Relaxed point defects in AlN5Nb4 (P63/mmc)

Each is one defect in a periodic cell, named by the atoms that it adds and removes. Nearby atoms may have rearranged, and its site needn't be the most stable one. Unless it was free, the lattice is the bulk crystal's, which may come from another functional.

One Al vacancy (Al17N90Nb72), relaxed in r2SCAN:
179
Lattice="-8.8268 0 0 4.4134 -7.6443 0 0 0 27.4832" pbc="T T T"
Al -2.98 -5.162 0
Al 2.98 -5.162 0
Al -4.413 -2.548 0.023
Al -1.433 -2.482 0
Al 1.433 -2.482 0
Al -5.961 0 0
Al -2.866 0 0
N -1.468 -5.944 1.124
N 1.468 -5.944 1.124
N -5.887 -3.399 1.138
N -2.94 -3.399 1.138
N 0 -3.401 1.124
N -4.413 -0.847 1.138
N -4.413 -5.846 1.207
N -7.269 -0.899 1.207
N -1.558 -0.899 1.207
Nb -2.962 -6.806 2.515
Nb 0 -6.795 2.545
Nb 2.962 -6.806 2.515
Nb -1.471 -4.247 2.545
Nb 1.471 -4.247 2.545
Nb 0 -1.676 2.515
Nb -4.413 -4.237 2.567
Nb -5.876 -1.704 2.567
Nb -2.951 -1.704 2.567
N -4.413 -5.946 3.994
N -1.476 -5.949 3.99
N 1.476 -5.949 3.99
N -5.892 -3.402 4.013
N -2.935 -3.402 4.013
N 0 -3.391 3.99
N -7.356 -0.849 3.994
N -4.413 -0.841 4.013
N -1.471 -0.849 3.994
Nb -2.943 -6.795 5.412
Nb 0 -6.792 5.418
Nb 2.943 -6.795 5.412
Nb -4.413 -4.248 5.426
Nb -1.469 -4.248 5.418
Nb 1.469 -4.248 5.418
Nb -5.886 -1.698 5.426
Nb -2.941 -1.698 5.426
Nb 0 -1.698 5.412
N -4.413 -5.947 6.87
N -1.472 -5.946 6.87
N 1.472 -5.946 6.87
N -5.886 -3.398 6.875
N -2.941 -3.398 6.875
N 0 -3.397 6.87
N -7.357 -0.849 6.87
N -4.413 -0.848 6.875
N -1.47 -0.849 6.87
Nb -2.942 -6.795 8.304
Nb 0 -6.795 8.306
Nb 2.942 -6.795 8.304
Nb -4.413 -4.247 8.308
Nb -1.471 -4.247 8.306
Nb 1.471 -4.247 8.306
Nb -5.885 -1.699 8.308
Nb -2.942 -1.699 8.308
Nb 0 -1.699 8.304
N -4.413 -5.946 9.748
N -1.471 -5.946 9.748
N 1.471 -5.946 9.748
N -5.885 -3.398 9.75
N -2.942 -3.398 9.75
N 0 -3.397 9.748
N -7.356 -0.849 9.748
N -4.413 -0.849 9.75
N -1.471 -0.849 9.748
Nb -2.942 -6.795 11.181
Nb 0 -6.795 11.182
Nb 2.942 -6.795 11.181
Nb -4.413 -4.247 11.182
Nb -1.471 -4.247 11.182
Nb 1.471 -4.247 11.182
Nb -5.885 -1.699 11.182
Nb -2.942 -1.699 11.182
Nb 0 -1.699 11.181
N -4.413 -5.946 12.615
N -1.471 -5.946 12.615
N 1.471 -5.946 12.615
N -5.885 -3.397 12.615
N -2.942 -3.397 12.615
N 0 -3.397 12.615
N -7.356 -0.849 12.615
N -4.413 -0.849 12.615
N -1.471 -0.849 12.615
Al -2.942 -5.096 13.742
Al 0 -5.096 13.741
Al 2.942 -5.096 13.742
Al -4.413 -2.548 13.742
Al -1.471 -2.548 13.742
Al 1.471 -2.548 13.742
Al -5.885 0 13.742
Al -2.942 0 13.742
Al 0 0 13.742
N -2.942 -6.795 14.868
N 0 -6.795 14.868
N 2.942 -6.795 14.868
N -4.413 -4.247 14.868
N -1.471 -4.247 14.868
N 1.471 -4.247 14.868
N -5.885 -1.699 14.868
N -2.942 -1.699 14.868
N 0 -1.699 14.868
Nb -4.413 -5.946 16.302
Nb -1.471 -5.946 16.301
Nb 1.471 -5.946 16.301
Nb -5.885 -3.397 16.301
Nb -2.942 -3.397 16.301
Nb 0 -3.397 16.301
Nb -7.356 -0.849 16.302
Nb -4.413 -0.849 16.301
Nb -1.471 -0.849 16.302
N -2.943 -6.795 17.735
N 0 -6.795 17.734
N 2.943 -6.795 17.735
N -4.413 -4.247 17.735
N -1.471 -4.247 17.734
N 1.471 -4.247 17.734
N -5.885 -1.699 17.735
N -2.942 -1.699 17.735
N 0 -1.698 17.735
Nb -4.413 -5.946 19.179
Nb -1.471 -5.946 19.175
Nb 1.471 -5.946 19.175
Nb -5.884 -3.397 19.178
Nb -2.943 -3.397 19.178
Nb 0 -3.397 19.175
Nb -7.356 -0.849 19.179
Nb -4.413 -0.85 19.178
Nb -1.471 -0.849 19.179
N -2.943 -6.796 20.614
N 0 -6.796 20.608
N 2.943 -6.796 20.614
N -4.413 -4.247 20.613
N -1.472 -4.246 20.608
N 1.472 -4.246 20.608
N -5.885 -1.698 20.613
N -2.942 -1.698 20.613
N 0 -1.698 20.614
Nb -4.413 -5.947 22.071
Nb -1.472 -5.946 22.057
Nb 1.472 -5.946 22.057
Nb -5.882 -3.396 22.065
Nb -2.944 -3.396 22.065
Nb 0 -3.396 22.057
Nb -4.413 -0.852 22.065
Nb -7.357 -0.849 22.071
Nb -1.47 -0.849 22.071
N -2.943 -6.795 23.489
N 0 -6.804 23.47
N 2.943 -6.795 23.489
N -4.413 -4.253 23.493
N -1.479 -4.242 23.47
N 1.479 -4.242 23.47
N -5.89 -1.696 23.493
N -2.937 -1.696 23.493
N 0 -1.698 23.489
Nb -1.463 -5.941 24.916
Nb 1.463 -5.941 24.916
Nb -5.885 -3.398 24.938
Nb -2.942 -3.398 24.938
Nb 0 -3.407 24.916
Nb -4.413 -0.849 24.938
Nb -4.413 -5.968 24.968
Nb -7.375 -0.838 24.968
Nb -1.451 -0.838 24.968
N 0 -6.797 26.345
N -2.856 -6.745 26.277
N 2.856 -6.745 26.277
N -1.473 -4.246 26.345
N 1.473 -4.246 26.345
N 0 -1.798 26.277
N -4.413 -4.244 26.359
N -5.882 -1.7 26.359
N -2.945 -1.7 26.359
Al 0 -5.096 27.46
